Relaxed structures: P4/mmm TiAlN2(001) [rock salt (100)] on I-42d AgAlSe2(103)

14 cells of TiAlN2(001) on 2 of AgAlSe2(103), with [100] along [010]; the film is strained by +2.5% and +2.2% in the plane and −1.3% along its normal. The learned potential PET-MAD placed the film on the substrate, for up to three pairs of terminations. DFT then relaxed up to 6 Å on each side of the interface, with the rest of the substrate held and the rest of the film rigid, and the same atoms of each slab alone.

The interface (24 Ag, 66 Al, 84 N, 48 Se and 42 Ti atoms), relaxed in r2SCAN+rVV10:
264
Lattice="5.9761 0 0 0 20.969 0 0 0 44.8" pbc="T T F"
Se 4.338 8.941 6.998
Se 1.35 19.425 6.998
Se 4.698 5.257 8.116
Se 1.71 15.741 8.116
Al 5.397 7.537 8.364
Al 2.409 18.021 8.364
Ag 3.424 9.796 9.199
Ag 0.436 20.281 9.199
Se 4.563 1.524 9.255
Se 1.575 12.009 9.255
Al 5.64 3.574 9.43
Al 2.651 14.059 9.43
Se 1.244 7.983 9.835
Se 4.232 18.468 9.835
Ag 3.106 6.109 10.064
Ag 0.118 16.593 10.064
Se 1.685 3.844 10.556
Se 4.673 14.328 10.556
Al 3.024 1.856 11.02
Al 0.036 12.341 11.02
Se 4.653 10.432 11.44
Se 1.665 20.916 11.44
Al 0.02 8.47 11.808
Al 3.008 18.955 11.808
Se 4.483 6.664 12.294
Se 1.495 17.148 12.294
Ag 0.016 4.475 12.509
Ag 3.004 14.959 12.509
Se 4.264 2.513 12.98
Se 1.276 12.998 12.98
Ag 0 0.531 13.367
Ag 2.988 11.015 13.367
Se 1.494 8.847 13.642
Se 4.482 19.331 13.642
Al 2.988 7.05 14.142
Al 0 17.535 14.142
Se 1.712 5.068 14.529
Se 4.7 15.552 14.529
Al 2.988 3.086 14.917
Al 0 13.57 14.917
Se 1.494 1.289 15.417
Se 4.482 11.774 15.417
Ag 0 9.605 15.692
Ag 2.988 20.09 15.692
Se 4.264 7.623 16.079
Se 1.276 18.107 16.079
Ag 0 5.64 16.467
Ag 2.988 16.125 16.467
Se 4.482 3.472 16.741
Se 1.494 13.956 16.741
Al 0 1.675 17.241
Al 2.988 12.16 17.241
Se 1.712 10.178 17.629
Se 4.7 20.662 17.629
Al 2.988 8.195 18.016
Al 0 18.68 18.016
Se 1.494 6.399 18.517
Se 4.482 16.883 18.517
Ag 2.988 4.23 18.791
Ag 0 14.715 18.791
Se 1.276 2.248 19.179
Se 4.264 12.732 19.179
Ag 2.988 0.265 19.566
Ag 0 10.75 19.566
Se 4.482 8.581 19.84
Se 1.494 19.066 19.84
Al 5.966 6.785 20.307
Al 2.995 17.26 20.341
Se 1.715 15.268 20.735
Se 4.684 4.811 20.771
Al 0.022 2.842 21.117
Al 3.006 13.289 21.126
Se 4.511 1.002 21.506
Se 1.552 11.42 21.561
Ag 0.027 19.787 21.972
Se 1.329 7.411 22.155
Ag 3.204 9.352 22.17
Se 4.315 17.778 22.255
Ag 3.076 5.492 22.792
Ag 0.249 16.008 22.819
Se 4.641 13.773 22.858
Se 1.55 3.279 22.953
Al 2.986 1.376 23.322
Al 0.073 11.914 23.395
Se 1.761 20.367 23.901
Al 0.33 8.072 24.243
Se 4.782 10.011 24.229
Al 3.34 18.525 24.353
Ag 5.397 4.152 24.479
Ag 2.748 14.544 24.491
Se 4.545 6.53 24.808
Se 1.653 16.814 24.873
Ag 5.328 19.931 24.942
Se 4.623 1.748 24.967
Se 1.705 12.193 25.053
Ag 2.544 8.574 25.171
Ti 4.412 1.162 27.438
Ti 4.442 7.106 27.445
Ti 1.446 10.201 27.42
Ti 1.419 13.155 27.411
Ti 1.449 16.178 27.404
Ti 4.401 19.111 27.439
Ti 4.439 4.153 27.51
Ti 1.421 7.179 27.452
Ti 4.459 10.146 27.506
N 5.916 14.644 27.517
Ti 4.432 16.147 27.546
Ti 1.434 19.138 27.51
Ti 1.433 1.167 27.565
N 2.912 2.674 27.607
N 5.946 2.666 27.616
Ti 1.447 4.167 27.578
N 2.929 5.646 27.562
N 5.946 5.656 27.602
N 2.975 8.663 27.581
N 5.919 8.659 27.565
N 2.976 11.645 27.638
N 5.897 11.648 27.612
Ti 4.424 13.133 27.576
N 2.943 14.642 27.56
N 2.943 17.644 27.606
N 5.907 17.641 27.593
N 2.922 20.643 27.561
N 5.931 20.652 27.575
Al 2.945 5.686 29.545
N 1.456 7.172 29.542
Al 2.944 8.654 29.538
Al 5.935 8.655 29.534
N 1.45 10.15 29.531
N 1.437 13.156 29.547
Al 2.902 14.645 29.541
Al 5.956 14.649 29.532
N 1.438 16.131 29.547
Al 5.927 17.642 29.549
N 1.438 19.139 29.545
Al 2.956 20.631 29.546
Al 5.895 20.627 29.548
N 1.443 1.159 29.564
N 4.425 1.164 29.562
Al 2.954 2.657 29.567
Al 5.904 2.653 29.57
N 1.447 4.177 29.568
N 4.434 4.158 29.553
Al 5.925 5.681 29.561
N 4.434 7.144 29.552
N 4.444 10.135 29.555
Al 2.919 11.636 29.565
Al 5.948 11.642 29.561
N 4.439 13.168 29.559
N 4.437 16.137 29.55
Al 2.929 17.644 29.558
N 4.427 19.154 29.557
Ti 1.444 1.161 31.607
Ti 4.429 1.162 31.615
N 2.938 2.664 31.623
N 5.926 2.664 31.623
Ti 1.448 4.167 31.61
Ti 4.431 4.166 31.605
N 2.94 5.663 31.621
N 5.929 5.663 31.622
Ti 1.449 7.165 31.607
Ti 4.434 7.157 31.606
N 2.942 8.656 31.621
N 5.93 8.654 31.62
Ti 1.446 10.148 31.608
Ti 4.438 10.145 31.609
N 2.939 11.65 31.615
N 5.929 11.648 31.617
Ti 1.441 13.153 31.61
Ti 4.435 13.156 31.604
N 2.936 14.646 31.62
N 5.928 14.646 31.626
Ti 1.441 16.139 31.606
Ti 4.433 16.137 31.602
N 2.937 17.64 31.617
N 5.925 17.641 31.617
Ti 1.441 19.141 31.605
Ti 4.431 19.141 31.61
N 2.937 20.635 31.625
N 5.924 20.636 31.623
N 1.445 1.166 33.673
N 4.433 1.166 33.673
Al 2.939 2.664 33.673
Al 5.927 2.664 33.673
N 1.445 4.162 33.673
N 4.433 4.162 33.673
Al 2.939 5.659 33.673
Al 5.927 5.659 33.673
N 1.445 7.157 33.673
N 4.433 7.157 33.673
Al 2.939 8.655 33.673
Al 5.927 8.655 33.673
N 1.445 10.153 33.673
N 4.433 10.153 33.673
Al 2.939 11.65 33.673
Al 5.927 11.65 33.673
N 1.445 13.148 33.673
N 4.433 13.148 33.673
Al 2.939 14.646 33.673
Al 5.927 14.646 33.673
N 1.445 16.144 33.673
N 4.433 16.144 33.673
Al 2.939 17.642 33.673
Al 5.927 17.642 33.673
N 1.445 19.139 33.673
N 4.433 19.139 33.673
Al 2.939 20.637 33.673
Al 5.927 20.637 33.673
Ti 1.444 1.166 35.729
Ti 4.432 1.166 35.729
N 2.938 2.664 35.716
N 5.926 2.664 35.716
Ti 1.444 4.162 35.729
Ti 4.432 4.162 35.729
N 2.938 5.659 35.716
N 5.926 5.659 35.716
Ti 1.444 7.157 35.729
Ti 4.432 7.157 35.729
N 2.938 8.655 35.716
N 5.926 8.655 35.716
Ti 1.444 10.153 35.729
Ti 4.432 10.153 35.729
N 2.938 11.65 35.716
N 5.926 11.65 35.716
Ti 1.444 13.149 35.729
Ti 4.432 13.149 35.729
N 2.938 14.646 35.716
N 5.926 14.646 35.716
Ti 1.444 16.144 35.729
Ti 4.432 16.144 35.729
N 2.938 17.642 35.716
N 5.926 17.642 35.716
Ti 1.444 19.14 35.729
Ti 4.432 19.14 35.729
N 2.938 20.637 35.716
N 5.926 20.637 35.716
N 1.439 1.166 37.846
N 4.427 1.166 37.846
Al 2.939 2.666 37.76
Al 5.928 2.666 37.76
N 1.439 4.162 37.846
N 4.427 4.162 37.846
Al 2.939 5.662 37.76
Al 5.928 5.662 37.76
N 1.439 7.157 37.846
N 4.427 7.157 37.846
Al 2.939 8.658 37.76
Al 5.928 8.658 37.76
N 1.439 10.153 37.846
N 4.427 10.153 37.846
Al 2.939 11.653 37.76
Al 5.928 11.653 37.76
N 1.439 13.149 37.846
N 4.427 13.149 37.846
Al 2.939 14.649 37.76
Al 5.928 14.649 37.76
N 1.439 16.144 37.846
N 4.427 16.144 37.846
Al 2.939 17.644 37.76
Al 5.928 17.644 37.76
N 1.439 19.14 37.846
N 4.427 19.14 37.846
Al 2.939 20.64 37.76
Al 5.928 20.64 37.76

The strained slab of P4/mmm TiAlN2(001) [rock salt (100)] alone (42 Al, 84 N and 42 Ti atoms), relaxed in r2SCAN+rVV10:
168
Lattice="5.9761 0 0 0 20.969 0 0 0 24" pbc="T T F"
N 2.934 2.654 6.825
N 5.922 2.654 6.825
N 2.934 5.649 6.825
N 5.922 5.649 6.825
N 2.934 8.645 6.825
N 5.922 8.645 6.825
N 2.934 11.64 6.825
N 5.922 11.64 6.825
N 2.934 14.636 6.825
N 5.922 14.636 6.825
N 2.934 17.632 6.825
N 5.922 17.632 6.825
N 2.934 20.627 6.825
N 5.922 20.627 6.825
Ti 1.44 1.155 6.858
Ti 4.428 1.156 6.858
Ti 1.44 4.151 6.858
Ti 4.428 4.152 6.858
Ti 1.44 7.146 6.858
Ti 4.428 7.147 6.858
Ti 1.44 10.142 6.858
Ti 4.428 10.142 6.858
Ti 1.44 13.138 6.858
Ti 4.428 13.138 6.858
Ti 1.44 16.133 6.858
Ti 4.428 16.134 6.858
Ti 1.44 19.129 6.858
Ti 4.428 19.129 6.858
N 1.44 1.156 8.849
N 4.428 1.156 8.849
N 1.44 4.151 8.849
N 4.428 4.151 8.849
N 1.44 7.147 8.849
N 4.428 7.147 8.849
N 1.44 10.142 8.849
N 4.428 10.143 8.849
N 1.44 13.138 8.849
N 4.428 13.138 8.849
N 1.44 16.134 8.849
N 4.429 16.134 8.849
N 1.44 19.129 8.849
N 4.428 19.129 8.849
Al 2.935 2.653 8.862
Al 5.923 2.653 8.862
Al 2.935 5.649 8.861
Al 5.923 5.649 8.861
Al 2.935 8.645 8.862
Al 5.923 8.645 8.862
Al 2.935 11.64 8.861
Al 5.923 11.64 8.861
Al 2.935 14.636 8.862
Al 5.923 14.636 8.862
Al 2.935 17.631 8.862
Al 5.923 17.631 8.861
Al 2.935 20.627 8.862
Al 5.923 20.627 8.862
Ti 1.441 1.155 10.914
Ti 4.429 1.156 10.914
N 2.935 2.653 10.912
N 5.923 2.653 10.912
Ti 1.441 4.151 10.914
Ti 4.429 4.151 10.914
N 2.935 5.649 10.912
N 5.923 5.649 10.912
Ti 1.441 7.146 10.914
Ti 4.429 7.147 10.914
N 2.935 8.645 10.912
N 5.923 8.645 10.912
Ti 1.441 10.142 10.914
Ti 4.429 10.142 10.914
N 2.935 11.64 10.912
N 5.923 11.64 10.912
Ti 1.441 13.138 10.914
Ti 4.429 13.138 10.914
N 2.935 14.636 10.912
N 5.923 14.636 10.912
Ti 1.441 16.133 10.914
Ti 4.429 16.134 10.914
N 2.935 17.631 10.912
N 5.923 17.631 10.912
Ti 1.441 19.129 10.914
Ti 4.429 19.129 10.914
N 2.935 20.627 10.912
N 5.923 20.627 10.912
N 1.441 1.155 12.973
N 4.429 1.155 12.973
Al 2.935 2.653 12.973
Al 5.923 2.653 12.973
N 1.441 4.151 12.973
N 4.429 4.151 12.973
Al 2.935 5.649 12.973
Al 5.923 5.649 12.973
N 1.441 7.147 12.973
N 4.429 7.147 12.973
Al 2.935 8.644 12.973
Al 5.923 8.644 12.973
N 1.441 10.142 12.973
N 4.429 10.142 12.973
Al 2.935 11.64 12.973
Al 5.923 11.64 12.973
N 1.441 13.138 12.973
N 4.429 13.138 12.973
Al 2.935 14.636 12.973
Al 5.923 14.636 12.973
N 1.441 16.133 12.973
N 4.429 16.133 12.973
Al 2.935 17.631 12.973
Al 5.923 17.631 12.973
N 1.441 19.129 12.973
N 4.429 19.129 12.973
Al 2.935 20.627 12.973
Al 5.923 20.627 12.973
Ti 1.441 1.156 15.03
Ti 4.429 1.156 15.03
N 2.934 2.653 15.016
N 5.922 2.653 15.016
Ti 1.441 4.152 15.03
Ti 4.429 4.152 15.03
N 2.934 5.649 15.016
N 5.922 5.649 15.016
Ti 1.441 7.147 15.03
Ti 4.429 7.147 15.03
N 2.934 8.644 15.016
N 5.922 8.644 15.016
Ti 1.441 10.143 15.03
Ti 4.429 10.143 15.03
N 2.934 11.64 15.016
N 5.922 11.64 15.016
Ti 1.441 13.138 15.03
Ti 4.429 13.138 15.03
N 2.934 14.636 15.016
N 5.922 14.636 15.016
Ti 1.441 16.134 15.03
Ti 4.429 16.134 15.03
N 2.934 17.631 15.016
N 5.922 17.631 15.016
Ti 1.441 19.129 15.03
Ti 4.429 19.129 15.03
N 2.934 20.627 15.016
N 5.922 20.627 15.016
N 1.436 1.156 17.147
N 4.424 1.156 17.147
Al 2.936 2.656 17.061
Al 5.924 2.656 17.061
N 1.436 4.151 17.147
N 4.424 4.151 17.147
Al 2.936 5.651 17.061
Al 5.924 5.651 17.061
N 1.436 7.147 17.147
N 4.424 7.147 17.147
Al 2.936 8.647 17.061
Al 5.924 8.647 17.061
N 1.436 10.143 17.147
N 4.424 10.143 17.147
Al 2.936 11.643 17.061
Al 5.924 11.643 17.061
N 1.436 13.138 17.147
N 4.424 13.138 17.147
Al 2.936 14.638 17.061
Al 5.924 14.638 17.061
N 1.436 16.134 17.147
N 4.424 16.134 17.147
Al 2.936 17.634 17.061
Al 5.924 17.634 17.061
N 1.436 19.129 17.147
N 4.424 19.129 17.147
Al 2.936 20.629 17.061
Al 5.924 20.629 17.061

The interface (24 Ag, 66 Al, 84 N, 48 Se and 42 Ti atoms), relaxed in r2SCAN+rVV10:
264
Lattice="5.9761 0 0 0 20.969 0 0 0 43.2" pbc="T T F"
Se 0.95 7.962 6.503
Se 3.938 18.447 6.503
Se 1.466 3.709 6.957
Se 4.454 14.194 6.957
Ag 2.786 9.402 7.289
Ag 5.774 19.886 7.289
Ag 2.403 6.085 7.611
Ag 5.391 16.57 7.611
Al 2.512 2.252 8.321
Al 5.5 12.737 8.321
Se 1.773 0.008 8.373
Se 4.761 10.492 8.373
Al 0.067 8.403 8.605
Al 3.055 18.887 8.605
Ag 0.302 4.455 9.179
Se 4.518 6.587 9.162
Ag 3.29 14.939 9.179
Se 1.53 17.072 9.162
Se 4.3 2.586 9.829
Se 1.312 13.071 9.829
Ag 5.898 0.482 10.24
Ag 2.91 10.967 10.24
Se 1.474 8.781 10.538
Se 4.462 19.266 10.538
Al 3.028 7.006 10.982
Al 0.04 17.491 10.982
Se 1.683 5.048 11.383
Se 4.671 15.533 11.383
Al 2.988 3.086 11.777
Al 0 13.57 11.777
Se 1.494 1.289 12.278
Se 4.482 11.774 12.278
Ag 0 9.605 12.552
Ag 2.988 20.09 12.552
Se 4.264 7.623 12.939
Se 1.276 18.107 12.939
Ag 0 5.64 13.327
Ag 2.988 16.125 13.327
Se 4.482 3.472 13.601
Se 1.494 13.956 13.601
Al 0 1.675 14.102
Al 2.988 12.16 14.102
Se 1.712 10.178 14.489
Se 4.7 20.662 14.489
Al 2.988 8.195 14.877
Al 0 18.68 14.877
Se 1.494 6.399 15.377
Se 4.482 16.883 15.377
Ag 2.988 4.23 15.651
Ag 0 14.715 15.651
Se 1.276 2.248 16.039
Se 4.264 12.732 16.039
Ag 2.988 0.265 16.426
Ag 0 10.75 16.426
Se 4.482 8.581 16.701
Se 1.494 19.066 16.701
Al 0 6.785 17.201
Al 2.988 17.27 17.201
Se 4.7 4.803 17.589
Se 1.712 15.287 17.589
Al 0 2.82 17.976
Al 2.988 13.305 17.976
Se 4.482 1.024 18.476
Se 1.494 11.508 18.476
Ag 2.988 9.34 18.751
Ag 0 19.824 18.751
Se 1.33 7.328 19.186
Se 4.181 17.905 19.212
Ag 5.915 15.95 19.415
Ag 3.116 5.4 19.628
Se 4.525 13.719 19.742
Se 1.476 3.27 19.794
Al 2.868 1.389 20.211
Al 0.009 11.911 20.261
Se 4.797 9.872 20.59
Se 1.625 20.377 20.766
Al 0.146 7.95 21.192
Al 2.914 18.402 21.221
Se 1.304 16.671 21.562
Se 4.588 6.206 21.685
Ag 3.064 14.79 21.663
Se 1.53 12.609 21.939
Se 4.273 1.97 21.994
Ag 0.082 3.981 21.988
Ag 2.844 10.391 22.299
Ag 5.666 20.612 22.67
Se 1.431 8.419 23.23
Se 4.229 18.567 23.279
Al 3.369 6.975 23.644
Al 0.096 16.89 23.671
Se 1.963 4.968 23.836
Se 4.644 14.749 23.752
Se 0.947 1.633 23.888
Al 3.058 2.764 23.876
Al 0.182 12.862 23.858
Se 4.925 10.878 24.014
Ti 3.908 5.13 26.231
Ti 0.895 11.178 26.197
Ti 1.063 2.118 26.295
Ti 4.09 2.143 26.346
Ti 1.019 5.118 26.32
Ti 4.044 8.097 26.277
Ti 3.928 11.18 26.292
Ti 1 14.138 26.323
Ti 4.013 14.183 26.345
Ti 1.016 17.139 26.297
N 5.51 6.625 26.433
Ti 1.019 8.137 26.372
N 2.474 9.655 26.396
N 2.525 12.644 26.447
N 2.494 15.641 26.425
Ti 4.013 17.157 26.396
N 2.498 18.63 26.442
Ti 1.012 20.141 26.433
N 2.543 0.617 26.529
N 5.49 0.637 26.514
N 5.507 3.635 26.457
N 2.471 6.637 26.51
N 5.492 9.561 26.53
N 5.426 12.669 26.541
N 5.491 18.646 26.481
Ti 3.992 20.094 26.454
N 2.484 3.627 26.571
N 5.498 15.643 26.557
Al 5.488 3.663 28.416
N 4.002 5.145 28.422
Al 2.51 6.638 28.435
Al 5.469 6.612 28.404
N 1.019 8.136 28.434
N 3.981 8.108 28.437
Al 5.475 9.632 28.432
Al 2.492 9.655 28.377
N 1 11.148 28.414
N 3.972 11.111 28.447
Al 2.477 12.618 28.407
Al 5.481 12.613 28.447
N 1.02 14.117 28.441
Al 2.486 15.615 28.418
N 3.977 17.139 28.44
Al 2.482 18.597 28.445
Al 2.514 0.686 28.463
Al 5.502 0.688 28.464
N 1.004 2.123 28.475
N 3.997 2.155 28.479
Al 2.504 3.644 28.463
N 0.982 5.142 28.461
N 3.968 14.149 28.458
Al 5.503 15.617 28.463
N 1.012 17.132 28.469
Al 5.505 18.606 28.453
N 1.007 20.099 28.454
N 3.995 20.101 28.463
N 2.5 0.648 30.522
N 5.486 0.645 30.523
Ti 0.998 2.148 30.51
Ti 3.999 2.153 30.513
N 2.497 3.647 30.521
N 5.486 3.646 30.523
Ti 0.991 5.143 30.497
Ti 3.999 5.147 30.501
N 2.496 6.635 30.517
N 5.484 6.642 30.516
Ti 1.007 8.137 30.487
Ti 3.984 8.131 30.49
N 2.493 9.63 30.511
N 5.482 9.632 30.505
Ti 1.01 11.126 30.493
Ti 3.973 11.123 30.496
N 2.495 12.624 30.519
N 5.481 12.625 30.509
Ti 1.015 14.121 30.503
Ti 3.976 14.126 30.494
N 2.494 15.623 30.521
N 5.484 15.621 30.514
Ti 1.008 17.117 30.507
Ti 3.98 17.125 30.493
N 2.496 18.619 30.526
N 5.486 18.615 30.523
Ti 1.008 20.113 30.5
Ti 3.991 20.111 30.497
Al 2.496 0.646 32.565
Al 5.484 0.646 32.565
N 1.002 2.144 32.565
N 3.99 2.144 32.565
Al 2.496 3.641 32.565
Al 5.484 3.641 32.565
N 1.002 5.139 32.565
N 3.99 5.139 32.565
Al 2.496 6.637 32.565
Al 5.484 6.637 32.565
N 1.002 8.135 32.565
N 3.99 8.135 32.565
Al 2.496 9.633 32.565
Al 5.484 9.633 32.565
N 1.002 11.13 32.565
N 3.99 11.13 32.565
Al 2.496 12.628 32.565
Al 5.484 12.628 32.565
N 1.002 14.126 32.565
N 3.99 14.126 32.565
Al 2.496 15.624 32.565
Al 5.484 15.624 32.565
N 1.002 17.122 32.565
N 3.99 17.122 32.565
Al 2.496 18.619 32.565
Al 5.484 18.619 32.565
N 1.002 20.117 32.565
N 3.99 20.117 32.565
N 2.495 0.646 34.608
N 5.483 0.646 34.608
Ti 1.001 2.144 34.621
Ti 3.99 2.144 34.621
N 2.495 3.642 34.608
N 5.483 3.642 34.608
Ti 1.001 5.14 34.621
Ti 3.99 5.14 34.621
N 2.495 6.637 34.608
N 5.483 6.637 34.608
Ti 1.001 8.135 34.621
Ti 3.99 8.135 34.621
N 2.495 9.633 34.608
N 5.483 9.633 34.608
Ti 1.001 11.131 34.621
Ti 3.99 11.131 34.621
N 2.495 12.628 34.608
N 5.483 12.628 34.608
Ti 1.001 14.126 34.621
Ti 3.99 14.126 34.621
N 2.495 15.624 34.608
N 5.483 15.624 34.608
Ti 1.001 17.122 34.621
Ti 3.99 17.122 34.621
N 2.495 18.619 34.608
N 5.483 18.619 34.608
Ti 1.001 20.117 34.621
Ti 3.99 20.117 34.621
Al 2.497 0.648 36.652
Al 5.485 0.648 36.652
N 0.997 2.144 36.739
N 3.985 2.144 36.739
Al 2.497 3.644 36.652
Al 5.485 3.644 36.652
N 0.997 5.14 36.739
N 3.985 5.14 36.739
Al 2.497 6.64 36.652
Al 5.485 6.64 36.652
N 0.997 8.135 36.739
N 3.985 8.135 36.739
Al 2.497 9.635 36.652
Al 5.485 9.635 36.652
N 0.997 11.131 36.739
N 3.985 11.131 36.739
Al 2.497 12.631 36.652
Al 5.485 12.631 36.652
N 0.997 14.126 36.739
N 3.985 14.126 36.739
Al 2.497 15.626 36.652
Al 5.485 15.626 36.652
N 0.997 17.122 36.739
N 3.985 17.122 36.739
Al 2.497 18.622 36.652
Al 5.485 18.622 36.652
N 0.997 20.117 36.739
N 3.985 20.117 36.739

The interface (24 Ag, 66 Al, 84 N, 48 Se and 42 Ti atoms), relaxed in r2SCAN+rVV10:
264
Lattice="5.9761 0 0 0 20.969 0 0 0 44.8" pbc="T T F"
Se 4.338 8.941 7.051
Se 1.35 19.425 7.051
Se 4.698 5.257 8.168
Se 1.71 15.741 8.168
Al 5.397 7.537 8.417
Al 2.409 18.021 8.417
Se 4.563 1.524 9.307
Ag 3.424 9.796 9.252
Se 1.575 12.009 9.307
Ag 0.436 20.281 9.252
Al 5.64 3.574 9.482
Al 2.651 14.059 9.482
Se 1.244 7.983 9.888
Se 4.232 18.468 9.888
Ag 3.106 6.109 10.117
Ag 0.118 16.593 10.117
Se 1.685 3.844 10.609
Se 4.673 14.328 10.609
Al 3.024 1.856 11.073
Al 0.036 12.341 11.073
Se 4.653 10.432 11.492
Se 1.665 20.916 11.492
Al 0.02 8.47 11.861
Al 3.008 18.955 11.861
Se 4.483 6.664 12.347
Se 1.495 17.148 12.347
Ag 0.016 4.475 12.562
Ag 3.004 14.959 12.562
Se 4.264 2.513 13.033
Se 1.276 12.998 13.033
Ag 0 0.531 13.42
Ag 2.988 11.015 13.42
Se 1.494 8.847 13.694
Se 4.482 19.331 13.694
Al 2.988 7.05 14.195
Al 0 17.535 14.195
Se 1.712 5.068 14.582
Se 4.7 15.552 14.582
Al 2.988 3.086 14.97
Al 0 13.57 14.97
Se 1.494 1.289 15.47
Se 4.482 11.774 15.47
Ag 0 9.605 15.745
Ag 2.988 20.09 15.745
Se 4.264 7.623 16.132
Se 1.276 18.107 16.132
Ag 0 5.64 16.519
Ag 2.988 16.125 16.519
Se 4.482 3.472 16.794
Se 1.494 13.956 16.794
Al 0 1.675 17.294
Al 2.988 12.16 17.294
Se 1.712 10.178 17.682
Se 4.7 20.662 17.682
Al 2.988 8.195 18.069
Al 0 18.68 18.069
Se 1.494 6.399 18.569
Se 4.482 16.883 18.569
Ag 2.988 4.23 18.844
Ag 0 14.715 18.844
Se 1.276 2.248 19.231
Se 4.264 12.732 19.231
Ag 2.988 0.265 19.619
Ag 0 10.75 19.619
Se 4.482 8.581 19.893
Se 1.494 19.066 19.893
Al 0.011 6.8 20.37
Al 3 17.283 20.394
Se 4.68 4.85 20.768
Se 1.699 15.317 20.821
Al 5.969 2.893 21.127
Al 3.023 13.359 21.176
Se 4.525 1.034 21.539
Se 1.505 11.545 21.537
Ag 3.069 9.448 22.001
Ag 0.032 19.82 21.977
Se 1.38 7.422 22.206
Se 4.334 17.823 22.292
Se 1.634 3.4 22.812
Ag 3.163 5.619 22.823
Ag 0.13 15.881 22.908
Se 4.491 13.749 23.072
Al 2.992 1.537 23.302
Al 5.95 11.855 23.363
Se 4.789 9.851 23.947
Se 1.685 20.592 23.891
Al 3.269 18.78 24.241
Al 0.402 8.016 24.317
Ag 2.291 14.631 24.689
Se 4.824 6.223 24.752
Se 1.603 17.113 24.815
Ag 5.151 20.367 24.777
Se 4.59 2.077 24.926
Ag 0.369 4.098 24.951
Ag 2.38 9.376 25.021
Se 1.669 12.12 24.98
Al 4.1 19.839 27.044
Al 4.902 5.842 27.148
Al 1.88 8.048 27.136
Al 1.153 17.77 27.145
Al 4.02 1.96 27.224
Al 1.05 11.807 27.269
N 0.141 4.347 27.532
N 2.97 0.413 27.585
N 2.812 3.466 27.643
N 3.053 6.572 27.584
N 0.084 7.289 27.626
Al 1.207 14.781 27.648
N 0.019 16.272 27.644
N 2.974 18.42 27.583
N 0.002 19.236 27.552
N 5.918 1.244 27.677
Al 1.091 2.686 27.739
Al 1.86 5.144 27.703
Al 4.82 8.681 27.738
N 3.115 9.523 27.651
N 5.809 10.337 27.669
N 2.933 12.584 27.73
N 5.944 13.309 27.662
N 3.016 15.482 27.652
Al 4.186 16.956 27.71
Al 1.15 20.75 27.664
Al 4.109 11.155 27.782
Al 4.183 14.024 27.783
Ti 2.955 0.815 29.71
Ti 5.803 0.972 29.743
Ti 3.012 3.801 29.742
Ti 3.032 6.831 29.712
Ti 0.051 6.956 29.72
Ti 2.893 18.823 29.676
Ti 5.875 18.947 29.677
N 1.4 2.416 29.814
Ti 5.859 4.005 29.77
N 1.502 5.391 29.776
N 4.49 8.401 29.795
Ti 2.856 9.797 29.757
Ti 0.031 9.983 29.767
N 4.39 11.379 29.845
Ti 2.817 12.803 29.79
Ti 5.925 12.928 29.777
N 1.398 14.416 29.819
N 4.391 14.356 29.825
Ti 2.862 15.832 29.802
Ti 5.941 15.996 29.781
N 4.391 17.359 29.767
N 1.397 20.399 29.754
N 4.409 2.396 29.864
N 4.461 5.411 29.855
N 1.473 8.384 29.891
N 1.423 11.386 29.893
N 1.419 17.408 29.907
N 4.405 20.356 29.894
N 2.896 0.891 31.833
N 5.912 0.922 31.846
Al 1.419 2.401 31.8
N 2.926 3.885 31.842
N 5.932 3.927 31.838
Al 1.478 5.387 31.811
Al 4.453 5.421 31.846
N 2.968 6.882 31.837
N 5.953 6.903 31.84
Al 4.461 8.399 31.81
N 2.947 9.869 31.85
Al 4.4 11.369 31.823
Al 4.407 14.375 31.821
Al 4.407 17.388 31.82
N 2.917 18.871 31.831
N 5.902 18.892 31.832
Al 4.402 20.349 31.844
Al 1.413 20.398 31.8
Al 4.4 2.39 31.855
Al 1.469 8.366 31.856
N 5.911 9.91 31.854
Al 1.419 11.388 31.877
N 2.907 12.881 31.862
N 5.901 12.909 31.852
Al 1.41 14.403 31.854
N 2.928 15.864 31.853
N 5.888 15.894 31.851
Al 1.419 17.438 31.852
Ti 2.927 0.906 33.903
Ti 5.915 0.906 33.903
N 1.433 2.404 33.903
N 4.421 2.404 33.903
Ti 2.927 3.902 33.903
Ti 5.915 3.902 33.903
N 1.433 5.399 33.903
N 4.421 5.399 33.903
Ti 2.927 6.897 33.903
Ti 5.915 6.897 33.903
N 1.433 8.395 33.903
N 4.421 8.395 33.903
Ti 2.927 9.893 33.903
Ti 5.915 9.893 33.903
N 1.433 11.391 33.903
N 4.421 11.391 33.903
Ti 2.927 12.889 33.903
Ti 5.915 12.889 33.903
N 1.433 14.386 33.903
N 4.421 14.386 33.903
Ti 2.927 15.884 33.903
Ti 5.915 15.884 33.903
N 1.433 17.382 33.903
N 4.421 17.382 33.903
Ti 2.927 18.88 33.903
Ti 5.915 18.88 33.903
N 1.433 20.377 33.903
N 4.421 20.377 33.903
N 2.925 0.906 35.954
N 5.913 0.906 35.954
Al 1.435 2.404 35.954
Al 4.423 2.404 35.954
N 2.925 3.901 35.954
N 5.913 3.901 35.954
Al 1.435 5.4 35.954
Al 4.423 5.4 35.954
N 2.925 6.897 35.954
N 5.913 6.897 35.954
Al 1.435 8.395 35.954
Al 4.423 8.395 35.954
N 2.925 9.893 35.954
N 5.913 9.893 35.954
Al 1.435 11.391 35.954
Al 4.423 11.391 35.954
N 2.925 12.888 35.954
N 5.913 12.888 35.954
Al 1.435 14.386 35.954
Al 4.423 14.386 35.954
N 2.925 15.884 35.954
N 5.913 15.884 35.954
Al 1.435 17.382 35.954
Al 4.423 17.382 35.954
N 2.925 18.879 35.954
N 5.913 18.879 35.954
Al 1.435 20.378 35.954
Al 4.423 20.378 35.954
Ti 2.923 0.905 37.933
Ti 5.911 0.905 37.933
Ti 2.923 3.901 37.933
Ti 5.911 3.901 37.933
Ti 2.923 6.896 37.933
Ti 5.911 6.896 37.933
Ti 2.923 9.892 37.933
Ti 5.911 9.892 37.933
Ti 2.923 12.887 37.933
Ti 5.911 12.887 37.933
Ti 2.923 15.883 37.933
Ti 5.911 15.883 37.933
Ti 2.923 18.878 37.933
Ti 5.911 18.878 37.933
N 1.429 2.404 37.968
N 4.417 2.404 37.968
N 1.429 5.4 37.968
N 4.417 5.4 37.968
N 1.429 8.395 37.968
N 4.417 8.395 37.968
N 1.429 11.391 37.968
N 4.417 11.391 37.968
N 1.429 14.386 37.968
N 4.417 14.386 37.968
N 1.429 17.382 37.968
N 4.417 17.382 37.968
N 1.429 20.377 37.968
N 4.417 20.377 37.968
